Relaxed point defects in HfZrO4 (P-1)

Each is one defect in a periodic cell, named by the atoms that it adds and removes. Nearby atoms may have rearranged, and its site needn't be the most stable one. Unless it was free, the lattice is the bulk crystal's, which may come from another functional.

One interstitial Au atom (AuHf12O48Zr12, charge -1), relaxed in r2SCAN:
73
Lattice="-6.0076 5.1986 -5.2189 -6.0433 -5.2098 -5.2151 -3.3507 0.0228 10.4948" pbc="T T T"
O -8.533 -0.859 -7.028
Zr -10.288 0.189 -6.74
Hf -7.412 -2.415 -6.357
Hf -7.275 2.814 -6.239
O -9.02 1.67 -5.954
O -10.924 -1.266 -5.3
O -6.333 -3.93 -5.139
O -11.391 1.28 -5.095
O -6.204 1.276 -5.03
O -8.126 -1.744 -4.388
O -8.061 3.424 -4.353
Hf -9.823 -2.818 -4.095
Hf -9.816 2.374 -4.112
Zr -12.037 -0.213 -3.656
Zr -6.95 -0.198 -3.697
O -8.654 0.885 -3.376
O -10.456 -1.359 -2.699
O -5.351 -1.316 -2.75
O -5.337 3.798 -2.664
O -5.86 -3.821 -2.508
O -5.836 1.343 -2.451
O -10.952 1.375 -2.46
O -7.651 -0.884 -1.792
O -7.613 4.326 -1.761
O -12.724 -0.861 -1.709
O -2.394 -0.697 -1.591
Zr -9.366 0.213 -1.475
Zr -4.215 0.241 -1.476
Zr -14.49 0.219 -1.448
Hf -6.48 -2.387 -1.096
Hf -6.456 2.805 -1.04
O -8.172 -3.502 -0.795
O -3.097 1.822 -0.786
O -8.151 1.727 -0.747
O -10.019 -1.343 -0.106
O -4.877 -1.305 -0.125
O -10.408 1.162 0.135
O -5.347 1.287 0.131
O -7.251 -1.715 0.723
O -12.284 -1.846 0.872
O -7.196 3.483 0.857
Hf -8.933 -2.849 1.106
Hf -8.901 2.379 1.181
Zr -11.153 -0.329 1.527
Zr -6.011 -0.249 1.465
Zr -0.873 -0.228 1.539
O -13.168 0.538 1.68
O -7.652 0.905 1.844
O -2.616 0.862 1.798
O -7.719 -4.283 1.871
Au -11.843 2.31 1.967
O -9.59 -1.392 2.499
O -4.409 -1.337 2.508
O -9.398 3.907 2.604
O -10.059 -3.849 2.762
O -4.918 1.34 2.758
O -9.815 1.309 2.898
O -6.806 -1.07 3.17
Zr -3.343 0.199 3.737
Zr -8.318 0.158 3.805
Hf -5.603 -2.322 4.17
Hf -5.54 2.787 4.163
O -7.281 -3.429 4.508
O -7.239 1.719 4.499
O -9.274 -1.277 5.107
O -4.021 -1.327 5.149
O -9.071 3.947 5.22
O -4.433 1.228 5.365
O -6.733 -1.072 5.582
Hf -8.209 -2.697 6.242
Hf -8.02 2.385 6.414
Zr -5.181 -0.264 6.826
O -6.824 0.967 7.191

One interstitial Au atom (AuHf12O48Zr12, charge -3), loosely relaxed in r2SCAN:
73
Lattice="-6.0076 5.1986 -5.2189 -6.0433 -5.2098 -5.2151 -3.3507 0.0228 10.4948" pbc="T T T"
O -8.554 -0.84 -7.009
Zr -10.278 0.211 -6.714
Hf -7.645 -2.534 -6.383
Hf -7.32 2.783 -6.308
O -9.135 1.8 -6.062
O -10.918 -1.301 -5.308
O -6.479 1.291 -5.175
O -6.26 -4.036 -5.054
O -11.395 1.275 -5.07
O -8.24 -1.732 -4.422
O -8.134 3.49 -4.39
Hf -9.817 2.401 -4.119
Hf -9.852 -2.877 -4.011
Zr -6.876 -0.274 -3.788
Zr -12.055 -0.223 -3.681
O -8.65 0.883 -3.434
O -5.382 -1.493 -2.668
O -10.474 -1.36 -2.682
O -5.357 3.829 -2.679
O -5.815 1.328 -2.477
O -10.947 1.368 -2.472
O -5.87 -3.902 -2.438
O -7.643 -0.899 -1.799
O -12.698 -0.788 -1.76
O -2.388 -0.812 -1.763
O -7.634 4.293 -1.704
Zr -4.14 0.253 -1.581
Zr -9.341 0.208 -1.525
Zr -14.47 0.18 -1.398
Hf -6.454 -2.383 -1.056
Hf -6.429 2.778 -1.054
O -8.163 1.727 -0.775
O -8.17 -3.454 -0.724
O -2.953 1.409 -0.381
O -10.005 -1.276 -0.11
O -4.898 -1.253 -0.077
O -10.453 1.241 0.103
O -5.406 1.308 0.177
O -12.387 -1.611 0.737
O -7.2 -1.731 0.853
O -7.186 3.435 0.87
Hf -8.914 -2.783 1.147
Hf -8.917 2.358 1.14
Zr -11.168 -0.194 1.52
Zr -6.024 -0.214 1.572
Zr -0.905 -0.25 1.566
O -7.763 -4.348 1.813
O -12.984 0.787 1.831
O -7.78 0.839 1.829
O -2.577 0.921 2.016
O -9.643 -1.335 2.444
O -4.424 -1.343 2.553
O -9.397 3.782 2.637
O -10.143 1.369 2.709
O -4.951 1.336 2.803
O -9.917 -3.829 2.851
O -6.755 -0.906 3.473
Zr -8.601 0.166 3.769
Zr -3.329 0.23 3.816
Hf -5.564 -2.404 4.206
Hf -5.588 2.846 4.165
O -7.369 1.916 4.336
O -7.295 -3.457 4.447
O -9.406 -1.478 5.005
O -3.967 -1.266 5.196
O -9.124 3.9 5.224
O -4.457 1.342 5.41
Au -7.324 -0.11 6.103
O -6.14 -2.066 6.173
Hf -8.079 -2.867 6.341
Hf -7.953 2.4 6.376
Zr -4.898 -0.128 6.912
O -6.438 1.848 7.784

One interstitial Au atom (AuHf12O48Zr12, charge -2, atomic moments summing to 0.8 μB), loosely relaxed in r2SCAN:
73
Lattice="-6.0076 5.1986 -5.2189 -6.0433 -5.2098 -5.2151 -3.3507 0.0228 10.4948" pbc="T T T"
O -8.558 -0.873 -7.017
Zr -10.274 0.195 -6.702
Hf -7.58 -2.503 -6.363
Hf -7.332 2.79 -6.295
O -9.115 1.769 -6.042
O -10.92 -1.306 -5.305
O -6.422 1.299 -5.153
O -11.393 1.273 -5.065
O -6.247 -4.008 -5.044
O -8.228 -1.718 -4.419
O -8.134 3.487 -4.397
Hf -9.821 2.398 -4.116
Hf -9.85 -2.869 -4.02
Zr -6.918 -0.256 -3.756
Zr -12.056 -0.222 -3.681
O -8.65 0.88 -3.421
O -5.419 -1.491 -2.681
O -10.474 -1.359 -2.679
O -5.353 3.815 -2.686
O -5.826 1.316 -2.475
O -10.946 1.367 -2.464
O -5.856 -3.912 -2.43
O -7.662 -0.905 -1.793
O -12.704 -0.791 -1.763
O -2.447 -0.847 -1.771
O -7.638 4.291 -1.721
Zr -4.159 0.273 -1.556
Zr -9.354 0.209 -1.503
Zr -14.452 0.193 -1.392
Hf -6.462 -2.39 -1.053
Hf -6.44 2.782 -1.057
O -8.167 1.729 -0.771
O -8.173 -3.471 -0.721
O -2.94 1.452 -0.42
O -10.008 -1.279 -0.096
O -4.903 -1.264 -0.079
O -10.456 1.24 0.117
O -5.383 1.297 0.156
O -12.393 -1.606 0.733
O -7.214 -1.726 0.84
O -7.191 3.441 0.865
Hf -8.917 -2.793 1.146
Hf -8.921 2.37 1.136
Zr -11.166 -0.209 1.529
Zr -0.901 -0.251 1.563
Zr -6.019 -0.224 1.559
O -7.754 -4.332 1.829
O -12.967 0.791 1.848
O -7.772 0.848 1.815
O -2.571 0.925 1.996
O -9.633 -1.347 2.471
O -4.423 -1.343 2.547
O -9.451 3.82 2.616
O -10.12 1.376 2.726
O -4.946 1.335 2.792
O -9.93 -3.856 2.854
O -6.759 -0.922 3.448
Zr -8.561 0.195 3.735
Zr -3.332 0.23 3.8
Hf -5.553 -2.403 4.207
Hf -5.581 2.847 4.16
O -7.369 1.928 4.314
O -7.291 -3.446 4.47
O -9.369 -1.41 5.05
O -3.972 -1.258 5.19
O -9.131 3.919 5.21
O -4.472 1.343 5.406
Au -7.344 -0.154 6.075
O -6.109 -2.054 6.195
Hf -8.068 -2.886 6.376
Hf -7.962 2.395 6.364
Zr -4.941 -0.127 6.913
O -6.441 1.765 7.711

One interstitial Au atom (AuHf12O48Zr12, atomic moments summing to 0.8 μB), loosely relaxed in r2SCAN:
73
Lattice="-6.0076 5.1986 -5.2189 -6.0433 -5.2098 -5.2151 -3.3507 0.0228 10.4948" pbc="T T T"
O -8.534 -0.84 -7.023
Zr -10.294 0.196 -6.717
Hf -7.418 -2.393 -6.334
Hf -7.279 2.837 -6.182
O -9.026 1.686 -5.938
O -10.922 -1.26 -5.291
O -6.357 -3.93 -5.131
O -11.395 1.283 -5.085
O -6.223 1.282 -5.043
O -8.116 -1.742 -4.378
O -8.071 3.437 -4.328
Hf -4.904 -2.754 -4.232
Hf -9.826 -2.809 -4.086
Hf -9.827 2.382 -4.098
Zr -6.954 -0.192 -3.674
Zr -12.041 -0.209 -3.649
O -8.666 0.883 -3.368
O -10.46 -1.352 -2.685
O -5.365 -1.328 -2.731
O -5.332 3.81 -2.654
O -5.869 -3.821 -2.485
O -5.833 1.348 -2.452
O -10.967 1.376 -2.458
O -7.649 -0.861 -1.753
O -12.732 -0.854 -1.696
O -7.612 4.345 -1.734
O -2.41 -0.722 -1.613
Zr -9.374 0.224 -1.464
Zr -4.227 0.239 -1.47
Zr -14.483 0.227 -1.436
Hf -6.482 -2.376 -1.066
Hf -6.454 2.809 -1.037
O -8.189 -3.467 -0.778
O -8.176 1.757 -0.756
O -3.098 1.82 -0.788
O -10.025 -1.317 -0.084
O -4.881 -1.288 -0.1
O -10.462 1.216 0.146
O -5.357 1.293 0.145
O -7.221 -1.732 0.804
O -12.295 -1.841 0.885
O -7.187 3.476 0.867
Hf -8.923 -2.823 1.125
Hf -8.894 2.405 1.158
Zr -11.165 -0.321 1.526
Zr -6.015 -0.221 1.508
Zr -0.883 -0.217 1.565
O -13.166 0.581 1.674
O -7.701 0.895 1.827
O -2.627 0.869 1.816
O -7.744 -4.304 1.865
Au -11.876 2.324 2.035
O -9.587 -1.36 2.519
O -4.421 -1.341 2.532
O -9.43 3.917 2.605
O -10.065 -3.821 2.774
O -4.924 1.352 2.768
O -9.882 1.362 2.855
O -6.771 -0.935 3.322
Zr -8.41 0.213 3.769
Zr -3.342 0.217 3.75
Hf -5.59 -2.334 4.147
Hf -5.55 2.794 4.172
O -7.31 -3.404 4.487
O -7.259 1.72 4.5
O -9.238 -1.257 5.125
O -4.037 -1.305 5.175
O -9.073 3.96 5.238
O -4.441 1.255 5.382
O -6.613 -1.309 5.795
Hf -8.022 2.387 6.419
Zr -5.115 -0.189 6.852
O -6.831 0.941 7.168

One interstitial Au atom (AuHf24O96Zr24, charge +3), relaxed in r2SCAN:
145
Lattice="4.2066 -10.4217 -5.2538 -4.2779 -10.395 5.2614 -6.917 -0.0151 -10.4543" pbc="T T T"
Zr -3.667 -10.687 -14.179
O -2.527 -9.088 -13.027
O -4.332 -11.312 -12.258
O -4.329 -6.085 -12.258
Zr -1.009 -10.341 -11.99
Hf -3.173 -7.609 -11.58
Hf -3.193 -12.837 -11.55
O -4.88 -13.904 -11.251
O -4.855 -8.699 -11.271
O -6.823 -16.918 -10.616
O -6.71 -11.718 -10.559
O -1.604 -11.726 -10.581
O -6.683 -6.493 -10.557
O -6.682 -1.299 -10.551
O -1.979 -9.157 -10.401
O -3.869 -6.975 -9.669
O -4.05 -17.332 -9.61
O -3.908 -12.171 -9.647
Hf -5.979 -18.427 -9.545
Hf -5.631 -13.237 -9.362
Hf -5.608 -8.031 -9.37
Hf -0.485 -7.998 -9.367
Hf -5.592 -2.833 -9.373
Zr -2.708 -5.441 -8.95
Zr -7.941 -15.821 -8.939
Zr -2.646 -15.715 -8.948
Zr -7.824 -10.661 -8.927
Zr -2.724 -10.64 -8.94
Zr -7.806 -5.427 -8.908
O -4.441 -9.542 -8.653
O 0.681 -9.538 -8.733
O -4.43 -4.35 -8.662
O -4.442 -14.763 -8.637
O -6.366 -16.967 -8
O -1.135 -11.778 -7.975
O -1.111 -6.571 -7.987
O -6.253 -11.777 -7.937
O -6.238 -6.584 -7.927
O -6.226 -1.363 -7.939
Au -3.966 -18.226 -7.839
O -1.624 -9.051 -7.756
O -6.783 -14.251 -7.718
O -1.636 -14.271 -7.745
O -6.751 -9.065 -7.697
O -6.727 -3.857 -7.708
O -3.431 -16.521 -6.97
O -8.566 -11.287 -6.999
O -3.431 -11.286 -7.022
O 1.696 -11.283 -7.048
O -3.42 -6.094 -7.031
O -8.542 -6.096 -6.95
Zr -0.055 -10.208 -6.775
Zr -5.265 -15.342 -6.731
Zr -5.153 -10.194 -6.733
Zr -5.137 -4.996 -6.744
Hf -7.417 -12.787 -6.294
Hf -2.269 -12.802 -6.31
Hf -7.377 -7.637 -6.317
Hf -2.254 -7.604 -6.313
O -3.882 -19.12 -6.066
O 1.098 -8.66 -6.092
O -9.122 -13.868 -5.996
O -3.982 -13.918 -6.034
O -9.171 -8.656 -6.004
O -3.992 -8.66 -6.014
O -3.953 -3.464 -6.037
O -5.823 -16.908 -5.37
O -0.696 -11.698 -5.355
O -0.692 -6.483 -5.353
O -5.817 -11.696 -5.318
O -5.882 -6.478 -5.283
O -6.323 -14.335 -5.105
O -1.18 -14.335 -5.133
O -6.317 -9.122 -5.053
O -1.179 -9.142 -5.127
O -6.258 -3.909 -5.103
O -1.151 -3.917 -5.125
O 2.124 -6.982 -4.452
O -2.969 -17.373 -4.419
O -3.018 -12.162 -4.426
O 2.111 -12.181 -4.433
O -8.157 -12.113 -4.388
O -3.007 -6.936 -4.412
O -2.982 -1.73 -4.433
Hf 0.39 -8.029 -4.152
Hf -4.723 -13.244 -4.129
Hf 0.389 -13.233 -4.146
Hf -4.689 -8.026 -4.103
Hf -4.669 -2.798 -4.134
Zr -1.826 -15.797 -3.68
Zr -6.875 -10.688 -3.692
Zr -1.804 -10.643 -3.719
Zr -1.787 -5.425 -3.711
O 1.553 -9.554 -3.456
O -8.708 -9.51 -3.454
O 1.566 -14.758 -3.435
O -3.575 -14.743 -3.423
O -3.535 -9.551 -3.426
O -3.531 -4.323 -3.426
O -0.264 -16.972 -2.715
O -5.358 -11.779 -2.704
O -0.225 -11.778 -2.731
O -0.213 -6.565 -2.734
O -5.335 -6.548 -2.656
O -0.752 -19.465 -2.507
O -5.887 -14.253 -2.485
O -0.744 -14.263 -2.501
O -0.732 -9.056 -2.496
O -0.72 -3.843 -2.499
O -5.775 -9.063 -2.423
O -2.592 -16.463 -1.797
O -7.698 -11.267 -1.785
O -2.512 -11.293 -1.79
O -2.498 -6.066 -1.774
Zr -4.316 -15.369 -1.495
Zr 0.844 -15.396 -1.533
Zr -4.199 -10.209 -1.484
Zr 0.842 -10.195 -1.519
Zr 0.859 -4.977 -1.51
Zr -4.195 -4.948 -1.505
Hf -1.489 -18.004 -1.154
Hf -6.509 -12.792 -1.06
Hf -1.366 -12.813 -1.071
Hf -1.335 -7.591 -1.078
Hf -1.334 -2.387 -1.083
Hf -6.161 -7.602 -0.877
O -3.1 -13.868 -0.79
O -3.07 -8.637 -0.778
O -3.056 -3.438 -0.796
O -4.945 -11.668 -0.086
O -4.782 -6.424 -0.021
O -0.441 -19.591 0.054
O -0.278 -14.347 0.118
O -0.253 -9.136 0.123
O -0.249 -3.922 0.125
O -5.317 -9.112 0.193
O -2.122 -12.147 0.822
O -2.042 -6.96 0.863
Hf -3.856 -13.202 1.103
Hf -3.733 -8.01 1.186
Zr -6.067 -10.619 1.565
O -2.711 -14.721 1.822
O -2.631 -9.552 1.828
O -4.479 -11.753 2.533
Zr -3.397 -10.218 3.712

One interstitial Au atom (AuHf24O96Zr24, charge +1), relaxed in r2SCAN:
145
Lattice="4.2066 -10.4217 -5.2538 -4.2779 -10.395 5.2614 -6.917 -0.0151 -10.4543" pbc="T T T"
Zr -3.61 -10.677 -14.16
O -2.53 -9.066 -12.978
O -4.312 -6.098 -12.256
O -4.33 -11.32 -12.249
Zr -0.938 -10.244 -11.996
Hf -3.141 -7.607 -11.553
Hf -3.157 -12.831 -11.545
O -4.854 -8.691 -11.262
O -4.86 -13.921 -11.242
O -6.798 -16.919 -10.578
O -6.708 -11.711 -10.557
O -1.578 -11.707 -10.587
O -6.69 -6.502 -10.561
O -6.663 -1.298 -10.541
O -2.033 -9.154 -10.366
O -4.141 -17.098 -9.787
O -3.897 -12.164 -9.652
O -3.878 -6.97 -9.649
Hf -5.854 -18.429 -9.439
Hf -5.617 -13.243 -9.353
Hf -5.603 -8.037 -9.368
Hf -0.48 -8.042 -9.379
Hf -5.61 -2.863 -9.354
Zr -7.892 -15.836 -8.917
Zr -2.666 -15.764 -8.885
Zr -7.826 -10.65 -8.915
Zr -2.708 -10.643 -8.944
Zr -2.689 -5.452 -8.941
Zr -7.825 -5.438 -8.935
O -4.44 -9.549 -8.654
O 0.7 -9.547 -8.677
O -4.437 -4.377 -8.655
O -4.412 -14.7 -8.594
O -6.298 -16.979 -7.953
O -1.118 -11.766 -7.969
O -1.104 -6.576 -7.965
O -6.249 -11.781 -7.945
O -6.242 -6.578 -7.942
O -6.242 -1.41 -7.921
O -6.759 -14.28 -7.717
O -1.604 -14.24 -7.726
O -6.747 -9.057 -7.714
O -1.611 -9.061 -7.742
O -6.733 -3.887 -7.7
O -8.572 -6.114 -7.054
O -8.542 -11.292 -6.969
O -3.414 -11.286 -7.015
O 1.71 -11.287 -7.035
O -3.41 -6.095 -7.014
O -3.355 -16.377 -6.891
Zr -0.033 -10.203 -6.76
Zr -5.165 -15.393 -6.711
Zr -5.148 -10.206 -6.739
Zr -5.131 -5.001 -6.731
Hf -7.397 -12.849 -6.317
Hf -2.256 -12.796 -6.298
Hf -7.385 -7.581 -6.348
Hf -2.23 -7.604 -6.317
Hf -2.194 -17.947 -6.147
O 1.133 -8.666 -6.059
O -3.961 -19.095 -6.018
O -9.131 -13.89 -6.011
O -3.981 -13.856 -6.008
O -3.958 -8.668 -6.023
O -9.115 -8.648 -5.987
O -3.941 -3.467 -6.035
O -5.83 -16.915 -5.326
O -0.651 -16.858 -5.271
O -5.825 -11.744 -5.338
O -0.686 -11.688 -5.338
O -5.855 -6.507 -5.307
O -0.673 -6.483 -5.343
O -6.294 -14.368 -5.098
O -1.164 -14.324 -5.103
O -6.25 -9.214 -5.121
O -1.165 -9.139 -5.113
O -6.243 -3.927 -5.089
O -1.138 -3.919 -5.116
O -8.113 -12.279 -4.384
O 2.127 -12.16 -4.425
O -3.01 -12.145 -4.401
O 2.133 -6.973 -4.425
O -2.986 -6.935 -4.414
O -2.97 -1.727 -4.427
O -3.007 -17.362 -4.34
Hf -4.717 -13.242 -4.122
Hf 0.406 -13.221 -4.139
Hf -4.674 -8.006 -4.132
Hf 0.411 -8.033 -4.14
Hf -4.671 -2.801 -4.127
Zr -1.813 -15.802 -3.665
Zr -6.963 -10.78 -3.743
Zr -1.811 -10.632 -3.698
Zr -1.785 -5.418 -3.699
O -8.907 -9.812 -3.555
O -3.559 -14.739 -3.407
O 1.565 -14.743 -3.434
O 1.578 -9.553 -3.439
O -3.544 -9.53 -3.403
O -3.506 -4.307 -3.412
Au -7.565 -8.064 -3.237
O -0.254 -16.974 -2.705
O -5.365 -11.774 -2.715
O -0.235 -11.771 -2.721
O -0.211 -6.568 -2.73
O -5.241 -6.507 -2.66
O -0.743 -19.464 -2.485
O -5.877 -14.258 -2.473
O -0.732 -14.257 -2.479
O -0.72 -9.057 -2.49
O -0.7 -3.839 -2.495
O -5.827 -9.031 -2.428
O -2.559 -16.458 -1.761
O -7.668 -11.274 -1.787
O -2.531 -11.278 -1.766
O -2.49 -6.059 -1.767
Zr -4.296 -15.377 -1.485
Zr 0.849 -15.396 -1.519
Zr -4.238 -10.185 -1.481
Zr 0.862 -10.193 -1.513
Zr -4.216 -4.961 -1.484
Zr 0.872 -4.992 -1.52
Hf -1.44 -18.004 -1.104
Hf -6.497 -12.793 -1.053
Hf -1.366 -12.797 -1.061
Hf -1.343 -7.595 -1.076
Hf -1.322 -2.375 -1.076
O -3.092 -13.858 -0.783
O -3.065 -8.663 -0.771
O -3.039 -3.436 -0.785
O -4.928 -11.668 -0.085
O -0.378 -19.559 0.097
O -0.27 -14.342 0.127
O -0.256 -9.136 0.126
O -0.25 -3.927 0.121
O -5.363 -9.105 0.179
O -2.114 -12.147 0.84
O -2.083 -6.951 0.828
Hf -3.843 -13.208 1.116
Hf -3.788 -8.015 1.153
Zr -6.052 -10.613 1.569
O -2.686 -14.73 1.817
O -2.633 -9.533 1.843
O -4.46 -11.746 2.539
Zr -3.362 -10.191 3.749

One interstitial Au atom (AuHf24O96Zr24, charge +2, atomic moments summing to 0.9 μB), relaxed in r2SCAN:
145
Lattice="4.2066 -10.4217 -5.2538 -4.2779 -10.395 5.2614 -6.917 -0.0151 -10.4543" pbc="T T T"
Zr -3.648 -10.684 -14.177
O -2.535 -9.084 -13.019
O -4.333 -11.315 -12.258
O -4.328 -6.09 -12.262
Zr -0.988 -10.309 -12
Hf -3.182 -12.836 -11.551
Hf -3.163 -7.611 -11.582
O -4.877 -13.908 -11.253
O -4.857 -8.695 -11.273
O -6.818 -16.919 -10.618
O -6.712 -11.716 -10.56
O -1.6 -11.719 -10.588
O -6.686 -6.495 -10.562
O -6.678 -1.303 -10.553
O -2.004 -9.155 -10.395
O -4.059 -17.274 -9.713
O -3.872 -6.972 -9.67
O -3.908 -12.172 -9.649
Hf -5.927 -18.431 -9.548
Hf -5.63 -13.242 -9.36
Hf -5.608 -8.032 -9.371
Hf -0.479 -8.025 -9.368
Hf -5.59 -2.838 -9.371
Zr -2.702 -5.447 -8.952
Zr -7.925 -15.826 -8.936
Zr -2.668 -15.749 -8.939
Zr -7.823 -10.659 -8.926
Zr -2.725 -10.64 -8.945
Zr -7.811 -5.43 -8.92
O -4.444 -9.542 -8.656
O 0.692 -9.541 -8.684
O -4.431 -4.359 -8.663
O -4.443 -14.756 -8.634
O -6.358 -16.968 -8.001
O -1.134 -11.771 -7.976
O -1.11 -6.571 -7.983
O -6.252 -11.779 -7.941
O -6.238 -6.582 -7.933
O -6.233 -1.378 -7.937
Au -3.965 -18.227 -7.84
O -1.624 -9.055 -7.752
O -6.774 -14.258 -7.718
O -1.63 -14.258 -7.748
O -6.752 -9.065 -7.702
O -6.728 -3.865 -7.709
O -8.562 -11.293 -6.997
O -3.431 -11.278 -7.022
O 1.7 -11.29 -7.041
O -8.555 -6.096 -7.003
O -3.418 -6.095 -7.029
O -3.365 -16.414 -6.908
Zr -0.051 -10.207 -6.766
Zr -5.222 -15.354 -6.724
Zr -5.16 -10.19 -6.733
Zr -5.137 -4.997 -6.741
Hf -7.41 -12.802 -6.298
Hf -2.272 -12.798 -6.314
Hf -7.384 -7.611 -6.318
Hf -2.254 -7.605 -6.314
O 1.108 -8.662 -6.078
O -3.875 -19.18 -5.965
O -9.123 -13.876 -6.004
O -4 -13.87 -6.035
O -9.167 -8.652 -6.039
O -3.989 -8.664 -6.016
O -3.954 -3.465 -6.036
O -5.818 -16.915 -5.367
O -0.696 -11.699 -5.351
O -0.691 -6.485 -5.353
O -5.827 -11.688 -5.321
O -5.859 -6.482 -5.291
O -6.313 -14.344 -5.104
O -1.184 -14.333 -5.132
O -6.322 -9.117 -5.058
O -1.176 -9.142 -5.124
O -6.263 -3.917 -5.098
O -1.15 -3.92 -5.126
O -2.973 -17.38 -4.385
O -8.14 -12.162 -4.389
O -3.017 -12.156 -4.42
O 2.112 -12.177 -4.434
O 2.124 -6.977 -4.45
O -3.005 -6.941 -4.412
O -2.986 -1.728 -4.432
Hf -4.731 -13.23 -4.126
Hf 0.39 -13.231 -4.15
Hf -4.7 -8.026 -4.104
Hf 0.396 -8.03 -4.15
Hf -4.68 -2.801 -4.134
Zr -1.831 -15.799 -3.684
Zr -6.918 -10.678 -3.701
Zr -1.808 -10.641 -3.715
Zr -1.794 -5.427 -3.712
O -8.776 -9.618 -3.517
O 1.559 -9.555 -3.454
O 1.563 -14.752 -3.444
O -3.578 -14.739 -3.427
O -3.535 -9.547 -3.424
O -3.53 -4.322 -3.428
O -0.266 -16.972 -2.721
O -5.366 -11.774 -2.707
O -0.227 -11.777 -2.73
O -5.327 -6.552 -2.666
O -0.217 -6.565 -2.736
O -0.75 -19.467 -2.503
O -5.888 -14.253 -2.483
O -0.743 -14.262 -2.501
O -0.728 -9.057 -2.496
O -0.718 -3.845 -2.502
O -5.783 -9.064 -2.423
O -2.585 -16.458 -1.789
O -7.697 -11.276 -1.79
O -2.518 -11.293 -1.788
O -2.505 -6.066 -1.778
Zr -4.317 -15.372 -1.498
Zr 0.845 -15.394 -1.537
Zr -4.216 -10.205 -1.488
Zr 0.848 -10.194 -1.52
Zr -4.215 -4.953 -1.509
Zr 0.863 -4.981 -1.516
Hf -1.479 -18.003 -1.146
Hf -6.51 -12.789 -1.064
Hf -1.368 -12.81 -1.071
Hf -1.341 -7.592 -1.082
Hf -1.334 -2.391 -1.082
Hf -6.213 -7.601 -0.876
O -3.101 -13.867 -0.793
O -3.07 -8.644 -0.783
O -3.057 -3.444 -0.798
O -4.945 -11.671 -0.087
O -4.8 -6.431 -0.027
O -0.423 -19.585 0.057
O -0.278 -14.346 0.117
O -0.254 -9.137 0.122
O -0.249 -3.923 0.12
O -5.322 -9.113 0.194
O -2.121 -12.15 0.823
O -2.052 -6.959 0.846
Hf -3.855 -13.207 1.101
Hf -3.744 -8.014 1.176
Zr -6.068 -10.622 1.567
O -2.705 -14.724 1.818
O -2.637 -9.558 1.819
O -4.479 -11.755 2.53
Zr -3.392 -10.218 3.714
